Relaxed structures from a DFT study of these cases:
- HfCl4 adsorbed on a full inhibitor layer of 1-hexene (bound by BuCHCH2 → C6H11* + ½ H2; 3.4 per nm²) on bare W(110)
- HfCl4 adsorbed on a full inhibitor layer of 1-hexene (bound by BuCHCH2 → C6H11* + ½ H2; 3.4 per nm²), less one molecule per cell, on bare W(110)
- the reaction HfCl4 → HfCl3* + Cl* at a full inhibitor layer of 1-hexene (bound by BuCHCH2 → C6H11* + ½ H2; 3.4 per nm²), less one molecule per cell, on bare W(110)

They can include metastable forms and reference structures, such as a clean host or a free molecule. Learned potentials proposed many of the starting structures, and made any amorphous part.

A slab (C24Cl4H44HfW84), relaxed in r2SCAN+rVV10 with the first 42 atoms held:
157
Lattice="12.9382 0 0 -5.9863 11.47 0 0 0 27.5" pbc="T T F"
W 3.862 0.273 6
W 11.586 0.819 6
W 6.373 1.365 6
W 1.159 1.912 6
W 8.883 2.458 6
W 3.669 3.004 6
W -1.545 3.55 6
W 6.179 4.096 6
W 0.965 4.643 6
W 8.69 5.189 6
W 3.476 5.735 6
W -1.738 6.281 6
W 5.986 6.827 6
W 0.772 7.374 6
W 8.497 7.92 6
W 3.283 8.466 6
W -1.931 9.012 6
W 5.793 9.558 6
W 0.579 10.104 6
W -4.635 10.651 6
W 3.09 11.197 6
W 0 0 8.235
W 7.724 0.546 8.235
W 2.51 1.092 8.235
W 10.235 1.639 8.235
W 5.021 2.185 8.235
W -0.193 2.731 8.235
W 7.531 3.277 8.235
W 2.317 3.823 8.235
W 10.042 4.37 8.235
W 4.828 4.916 8.235
W -0.386 5.462 8.235
W 7.338 6.008 8.235
W 2.124 6.554 8.235
W -3.09 7.101 8.235
W 4.635 7.647 8.235
W -0.579 8.193 8.235
W 7.145 8.739 8.235
W 1.931 9.285 8.235
W -3.283 9.832 8.235
W 4.441 10.378 8.235
W -0.772 10.924 8.235
W 3.872 0.279 10.487
W 11.58 0.806 10.486
W 6.371 1.36 10.455
W 1.159 1.914 10.472
W 8.877 2.46 10.475
W 3.664 2.995 10.464
W -1.543 3.555 10.477
W 6.186 4.087 10.478
W 0.977 4.66 10.457
W 8.694 5.189 10.477
W 3.477 5.73 10.456
W -1.736 6.283 10.454
W 5.989 6.845 10.485
W 0.76 7.365 10.478
W 8.492 7.908 10.471
W 3.287 8.458 10.505
W -1.933 9.008 10.466
W 5.789 9.563 10.472
W 0.573 10.104 10.482
W -4.648 10.645 10.485
W 3.091 11.204 10.478
W 7.742 0.559 12.633
W -0.159 2.755 12.612
W 7.554 3.282 12.647
W 2.338 3.789 12.627
W 10.03 4.374 12.641
W 4.819 4.922 12.594
W -3.119 7.096 12.625
W 1.923 9.303 12.618
W -3.279 9.814 12.607
W 0.002 0.035 12.686
W 2.509 1.016 12.666
W 10.288 1.702 12.667
W 5.046 2.189 12.722
W -0.398 5.425 12.702
W 7.286 5.945 12.686
W 4.637 7.609 12.681
W -0.534 8.18 12.667
W 7.144 8.735 12.729
W 4.418 10.39 12.747
W -0.8 10.878 12.675
W 2.113 6.581 12.768
C 3.986 3.623 14.323
C -4.048 8.485 14.327
C 2.679 10.676 14.35
C 10.895 0.337 14.544
C 0.398 6.651 14.529
H 8.104 0.19 14.599
C 4.126 1.149 14.567
H 2.867 3.635 14.612
C 6.673 7.398 14.571
H -3.523 7.503 14.608
H 0.234 0.349 14.697
H 2.982 1.137 14.666
H 10.321 1.333 14.653
H 4.443 4.554 14.738
H 7.245 6.401 14.68
H -0.172 7.611 14.743
H -3.443 9.327 14.747
H -1.104 10.513 14.741
H 4.48 7.034 14.766
H 2.081 9.854 14.808
C 4.688 2.45 14.863
C -0.36 5.414 14.891
C 1.843 6.748 14.911
C 7.524 8.534 14.861
C 4.045 10.688 14.901
C 12.211 0.457 15.3
H -0.643 2.597 15.251
H 0.336 4.669 15.285
C -1.286 11.454 15.349
C 5.385 7.32 15.371
H 2.12 7.696 15.365
H 2.17 5.914 15.537
H -2.171 6.395 15.47
H 5.456 2.577 15.62
H 7.272 9.239 15.647
H -2.193 4.665 15.732
H 4.34 9.967 15.66
H 5.678 0.268 15.751
C -1.551 5.557 15.81
H 5.178 8.304 15.798
C -0.568 1.798 16.007
H 6.306 11.106 16.018
H 1.589 1.85 16.1
H 5.732 5.32 16.091
H -3.227 10.879 16.062
H -1.712 8.888 16.406
C 5.457 6.295 16.509
C -2.217 10.995 16.474
H 11.512 1.949 16.672
C 0.734 1.921 16.777
Cl 8.471 1.656 16.942
H 4.464 6.186 16.955
H 7.478 6.766 17.15
C -1.772 9.702 17.137
H 3.701 0.336 17.208
H 0.798 2.882 17.291
C -1.176 5.781 17.275
H -0.519 6.657 17.349
H 0.829 1.131 17.526
H -0.587 4.927 17.63
C 6.473 6.693 17.571
Cl 2.026 9.275 17.575
H -0.784 9.805 17.589
H -2.978 6.843 17.836
H -2.468 9.396 17.92
H 6.223 7.663 18.009
H 9.872 5.101 18.088
C -2.404 5.969 18.155
Hf 3.047 11.258 18.188
H 6.505 5.958 18.376
Cl 5.309 10.936 18.558
H -2.138 6.11 19.205
Cl 8.156 0.243 20.262

A slab (C24H44W84), relaxed in r2SCAN+rVV10 with the first 42 atoms held:
152
Lattice="12.9382 0 0 -5.9863 11.47 0 0 0 27.5" pbc="T T F"
W 3.862 0.273 6
W 11.586 0.819 6
W 6.373 1.365 6
W 1.159 1.912 6
W 8.883 2.458 6
W 3.669 3.004 6
W -1.545 3.55 6
W 6.179 4.096 6
W 0.965 4.643 6
W 8.69 5.189 6
W 3.476 5.735 6
W -1.738 6.281 6
W 5.986 6.827 6
W 0.772 7.374 6
W 8.497 7.92 6
W 3.283 8.466 6
W -1.931 9.012 6
W 5.793 9.558 6
W 0.579 10.104 6
W -4.635 10.651 6
W 3.09 11.197 6
W 0 0 8.235
W 7.724 0.546 8.235
W 2.51 1.092 8.235
W 10.235 1.639 8.235
W 5.021 2.185 8.235
W -0.193 2.731 8.235
W 7.531 3.277 8.235
W 2.317 3.823 8.235
W 10.042 4.37 8.235
W 4.828 4.916 8.235
W -0.386 5.462 8.235
W 7.338 6.008 8.235
W 2.124 6.554 8.235
W -3.09 7.101 8.235
W 4.635 7.647 8.235
W -0.579 8.193 8.235
W 7.145 8.739 8.235
W 1.931 9.285 8.235
W -3.283 9.832 8.235
W 4.441 10.378 8.235
W -0.772 10.924 8.235
W 3.872 0.28 10.486
W 11.581 0.806 10.489
W 6.371 1.361 10.456
W 1.159 1.914 10.473
W 8.879 2.459 10.477
W 3.663 2.996 10.464
W -1.543 3.554 10.479
W 6.186 4.086 10.477
W 0.976 4.661 10.459
W 8.694 5.189 10.477
W 3.477 5.729 10.455
W -1.736 6.283 10.456
W 5.989 6.845 10.485
W 0.76 7.363 10.479
W 8.493 7.908 10.471
W 3.287 8.457 10.504
W -1.933 9.009 10.464
W 5.79 9.562 10.47
W 0.574 10.104 10.48
W -4.649 10.646 10.487
W 3.089 11.204 10.476
W 7.743 0.561 12.636
W -0.159 2.751 12.617
W 7.555 3.282 12.649
W 2.337 3.789 12.628
W 10.032 4.371 12.642
W 4.818 4.924 12.593
W -3.117 7.095 12.625
W 1.919 9.306 12.617
W -3.277 9.815 12.607
W 0.006 0.032 12.686
W 2.509 1.017 12.669
W 10.292 1.696 12.675
W 5.042 2.192 12.72
W -0.396 5.424 12.71
W 7.286 5.946 12.686
W 4.635 7.61 12.676
W -0.534 8.18 12.665
W 7.147 8.732 12.728
W 4.418 10.386 12.74
W -0.799 10.882 12.671
W 2.114 6.585 12.769
C 3.982 3.626 14.323
C -4.036 8.488 14.326
C 2.668 10.669 14.356
C 0.399 6.667 14.518
H 8.116 0.195 14.611
C 10.872 0.319 14.56
C 4.133 1.149 14.569
H 2.863 3.638 14.614
C 6.69 7.392 14.573
H -3.505 7.508 14.607
H 2.993 1.115 14.682
H 10.282 1.305 14.668
H 4.439 4.559 14.736
H 7.27 6.399 14.677
H -0.182 7.624 14.726
H -3.434 9.333 14.745
H -1.076 10.517 14.712
H 0.196 0.308 14.751
H 4.504 7.018 14.785
H 2.064 9.856 14.822
C 4.687 2.456 14.861
C -0.35 5.428 14.897
C 1.841 6.79 14.915
C 7.538 8.53 14.861
C 4.042 10.651 14.875
C 12.173 0.436 15.341
H -0.677 2.577 15.289
H 0.355 4.69 15.289
C -1.234 11.461 15.324
C 5.41 7.306 15.384
H 2.095 7.74 15.385
H 2.176 5.957 15.539
H -2.184 6.373 15.467
H 5.456 2.588 15.615
H 7.282 9.24 15.642
H 5.745 0.285 15.677
H 4.3 9.982 15.689
H -2.135 4.66 15.808
C -1.527 5.576 15.833
H 5.201 8.289 15.813
C -0.607 1.778 16.046
H 1.549 1.81 16.135
H 5.76 5.301 16.086
H 6.24 11.088 16.07
H -3.118 10.833 16.151
H -1.575 8.879 16.374
C 5.502 6.275 16.515
C -2.088 10.977 16.498
H 11.472 1.927 16.711
C 0.697 1.895 16.815
H 4.519 6.17 16.985
H 7.545 6.71 17.113
C -1.555 9.691 17.109
H 3.859 0.31 17.243
H 0.774 2.859 17.323
C -1.13 5.885 17.277
H -0.511 6.79 17.292
H -0.518 9.808 17.437
H 0.788 1.108 17.569
C 6.548 6.657 17.556
H -0.496 5.077 17.661
H -2.983 6.875 17.803
H 6.327 7.632 17.997
H -2.146 9.376 17.97
H 9.986 5.16 18.203
C -2.345 6.069 18.176
H 6.583 5.922 18.362
H -2.062 6.315 19.202

A slab (C24Cl4H44HfW84), relaxed in r2SCAN+rVV10 with the first 42 atoms held:
157
Lattice="12.9382 0 0 -5.9863 11.47 0 0 0 27.5" pbc="T T F"
W 3.862 0.273 6
W 11.586 0.819 6
W 6.373 1.365 6
W 1.159 1.912 6
W 8.883 2.458 6
W 3.669 3.004 6
W -1.545 3.55 6
W 6.179 4.096 6
W 0.965 4.643 6
W 8.69 5.189 6
W 3.476 5.735 6
W -1.738 6.281 6
W 5.986 6.827 6
W 0.772 7.374 6
W 8.497 7.92 6
W 3.283 8.466 6
W -1.931 9.012 6
W 5.793 9.558 6
W 0.579 10.104 6
W -4.635 10.651 6
W 3.09 11.197 6
W 0 0 8.235
W 7.724 0.546 8.235
W 2.51 1.092 8.235
W 10.235 1.639 8.235
W 5.021 2.185 8.235
W -0.193 2.731 8.235
W 7.531 3.277 8.235
W 2.317 3.823 8.235
W 10.042 4.37 8.235
W 4.828 4.916 8.235
W -0.386 5.462 8.235
W 7.338 6.008 8.235
W 2.124 6.554 8.235
W -3.09 7.101 8.235
W 4.635 7.647 8.235
W -0.579 8.193 8.235
W 7.145 8.739 8.235
W 1.931 9.285 8.235
W -3.283 9.832 8.235
W 4.441 10.378 8.235
W -0.772 10.924 8.235
W 0.962 4.669 10.443
W 3.889 0.278 10.474
W 11.587 0.806 10.478
W 6.374 1.37 10.474
W 1.16 1.924 10.469
W 8.869 2.451 10.477
W 3.666 2.98 10.465
W -1.555 3.562 10.477
W 6.176 4.085 10.479
W 8.682 5.179 10.485
W 3.481 5.72 10.46
W -1.744 6.287 10.453
W 5.99 6.832 10.489
W 0.754 7.367 10.47
W 8.499 7.912 10.463
W 3.296 8.447 10.484
W -1.929 9.025 10.482
W 5.799 9.558 10.459
W 0.583 10.113 10.476
W -4.626 10.668 10.503
W 3.098 11.195 10.457
W 10.292 1.691 12.626
W -0.172 2.769 12.603
W 2.293 3.828 12.571
W 10.031 4.382 12.63
W 4.798 4.874 12.641
W 7.265 5.962 12.641
W -3.131 7.104 12.62
W 1.941 9.26 12.573
W -3.247 9.862 12.621
W -0.003 0.045 12.665
W 7.768 0.545 12.664
W 4.981 2.194 12.72
W -0.414 5.441 12.709
W 4.648 7.586 12.675
W -0.532 8.174 12.653
W 7.164 8.762 12.707
W 4.429 10.381 12.704
W -0.739 10.876 12.747
W 2.497 1.046 12.821
W 7.508 3.241 12.768
W 2.111 6.586 12.778
C 2.736 10.559 14.228
C 3.767 3.522 14.349
C -4.064 8.504 14.321
H 8.134 0.146 14.477
C 10.82 0.354 14.525
H 2.663 3.845 14.517
C 0.38 6.69 14.524
C 6.644 7.423 14.522
H 10.179 1.31 14.606
C 3.822 2.032 14.641
H 7.21 6.433 14.65
H -3.563 7.506 14.592
H 0.11 0.398 14.711
H 4.421 7.094 14.67
H -0.187 7.649 14.737
H 2.107 9.784 14.729
C 7.5 8.553 14.836
H -3.454 9.323 14.771
C 4.039 10.665 14.849
C -0.383 5.463 14.9
C 1.822 6.785 14.916
C 2.467 1.363 14.951
H 4.29 4.147 15.087
H 1.767 2.152 15.226
H -0.742 2.668 15.222
Cl 8.09 3.667 15.166
C 12.099 0.524 15.314
Hf 6.47 1.625 15.29
H 0.305 4.718 15.31
C 5.338 7.363 15.286
Cl -0.488 10.756 15.303
H -2.236 6.408 15.386
H 2.093 7.729 15.388
H 2.142 5.948 15.54
H 4.385 1.763 15.566
H 7.234 9.257 15.617
H 5.137 8.343 15.721
H 4.3 10.031 15.687
H -2.164 4.723 15.84
C -1.573 5.647 15.812
H -2.818 10.965 15.763
H 5.635 5.339 15.928
C 2.453 0.275 16.013
C -0.697 1.881 15.997
H -4.513 11.26 15.991
H 6.181 11.193 16.061
C 5.366 6.296 16.38
H 0.291 1.94 16.452
H 10.183 2.237 16.637
H 4.364 6.179 16.804
Cl 8.028 0.681 16.877
C 11.184 2.148 17.057
Cl 5.615 2.977 17.138
H 7.385 6.687 17.08
C -1.209 6.064 17.237
H -0.595 6.971 17.202
C 2.719 0.726 17.45
H 3.713 1.171 17.531
C 6.37 6.62 17.477
H -1.53 3.075 17.588
H 2.012 1.515 17.732
H -0.583 5.29 17.696
H -3.054 7.118 17.657
H 11.157 1.34 17.792
H 6.134 7.569 17.965
H 9.854 5.417 18.121
C -2.452 6.309 18.082
H 6.366 5.834 18.233
H -2.647 10.249 18.163
H -4.372 10.564 18.367
C -3.379 11.022 18.413
H -2.2 6.588 19.107
H -3.199 11.327 19.445

A slab (C24Cl4H44HfW84), relaxed in r2SCAN+rVV10 with the first 42 atoms held:
157
Lattice="12.9382 0 0 -5.9863 11.47 0 0 0 27.5" pbc="T T F"
W 3.862 0.273 6
W 11.586 0.819 6
W 6.373 1.365 6
W 1.159 1.912 6
W 8.883 2.458 6
W 3.669 3.004 6
W -1.545 3.55 6
W 6.179 4.096 6
W 0.965 4.643 6
W 8.69 5.189 6
W 3.476 5.735 6
W -1.738 6.281 6
W 5.986 6.827 6
W 0.772 7.374 6
W 8.497 7.92 6
W 3.283 8.466 6
W -1.931 9.012 6
W 5.793 9.558 6
W 0.579 10.104 6
W -4.635 10.651 6
W 3.09 11.197 6
W 0 0 8.235
W 7.724 0.546 8.235
W 2.51 1.092 8.235
W 10.235 1.639 8.235
W 5.021 2.185 8.235
W -0.193 2.731 8.235
W 7.531 3.277 8.235
W 2.317 3.823 8.235
W 10.042 4.37 8.235
W 4.828 4.916 8.235
W -0.386 5.462 8.235
W 7.338 6.008 8.235
W 2.124 6.554 8.235
W -3.09 7.101 8.235
W 4.635 7.647 8.235
W -0.579 8.193 8.235
W 7.145 8.739 8.235
W 1.931 9.285 8.235
W -3.283 9.832 8.235
W 4.441 10.378 8.235
W -0.772 10.924 8.235
W 0.962 4.67 10.445
W 3.887 0.277 10.474
W 11.588 0.81 10.479
W 6.373 1.368 10.468
W 1.162 1.922 10.466
W 8.874 2.462 10.489
W 3.662 2.981 10.465
W -1.545 3.567 10.469
W 6.172 4.084 10.477
W 8.684 5.178 10.493
W 3.478 5.721 10.457
W -1.746 6.277 10.461
W 5.991 6.832 10.49
W 0.752 7.364 10.469
W 8.499 7.913 10.46
W 3.296 8.45 10.48
W -1.931 9.022 10.479
W 5.8 9.559 10.461
W 0.583 10.114 10.473
W -4.625 10.668 10.501
W 3.098 11.197 10.452
W 10.305 1.68 12.609
W -0.175 2.774 12.599
W 2.29 3.828 12.575
W 4.801 4.878 12.634
W 7.251 5.966 12.637
W -3.14 7.103 12.618
W -0.528 8.175 12.647
W 1.944 9.265 12.565
W -3.246 9.864 12.618
W 0.003 0.048 12.662
W 7.764 0.547 12.677
W 4.984 2.191 12.721
W 10.016 4.397 12.709
W -0.432 5.438 12.731
W 4.645 7.594 12.671
W 7.17 8.763 12.712
W 4.43 10.381 12.706
W -0.738 10.876 12.738
W 2.49 1.05 12.819
W 7.491 3.223 12.764
W 2.114 6.588 12.771
C 2.746 10.55 14.225
C 3.801 3.551 14.327
C -4.051 8.493 14.32
H 8.135 0.147 14.469
C 10.829 0.358 14.522
H 2.705 3.873 14.523
C 0.405 6.714 14.502
C 6.635 7.438 14.536
H 10.196 1.313 14.604
H -3.545 7.496 14.592
H 0.128 0.409 14.702
C 3.889 2.078 14.689
H 7.143 6.428 14.686
H 4.4 7.169 14.659
H -0.159 7.675 14.714
H 2.117 9.786 14.737
Cl 8.78 3.923 14.829
C 7.515 8.557 14.837
H -3.439 9.315 14.766
C -0.361 5.5 14.925
C 1.844 6.814 14.906
C 4.044 10.673 14.852
C 2.538 1.403 14.961
H 4.364 4.21 15.01
Hf 6.417 1.483 15.206
H 1.827 2.192 15.216
H -0.791 2.671 15.249
C 12.115 0.522 15.306
H 0.335 4.751 15.311
C 5.31 7.479 15.268
Cl -0.553 10.673 15.282
H 2.111 7.76 15.376
H 2.163 5.98 15.534
H -2.205 6.437 15.488
H 5.138 8.505 15.584
H 7.263 9.274 15.61
H 4.436 1.909 15.656
H 4.293 10.062 15.71
H -2.855 10.973 15.816
C -1.474 5.742 15.918
C -0.688 1.873 16.006
H 6.203 11.182 16.042
C 2.502 0.355 16.063
H -2.018 4.809 16.087
H 5.351 5.519 16.14
H -4.501 11.427 16.123
H 0.318 1.956 16.42
C 5.237 6.549 16.476
H 10.209 2.11 16.743
Cl 6.089 3.294 16.774
Cl 7.985 0.651 16.852
H 4.242 6.632 16.924
C 11.232 2.083 17.116
H 7.312 6.707 17.106
H -0.421 7.211 17.101
C -1.002 6.296 17.262
C 2.886 0.857 17.456
H 3.92 1.219 17.467
C 6.309 6.852 17.514
H -1.513 3.025 17.633
H 2.265 1.721 17.722
H -0.317 5.579 17.733
H -2.844 7.33 17.739
H 11.291 1.279 17.854
H 6.236 7.881 17.876
C -2.177 6.586 18.187
H -2.604 10.378 18.259
H -2.769 5.685 18.367
H 6.205 6.183 18.369
H -4.28 10.86 18.535
C -3.25 11.227 18.499
H -1.85 6.974 19.153
H 3.003 0.105 19.497
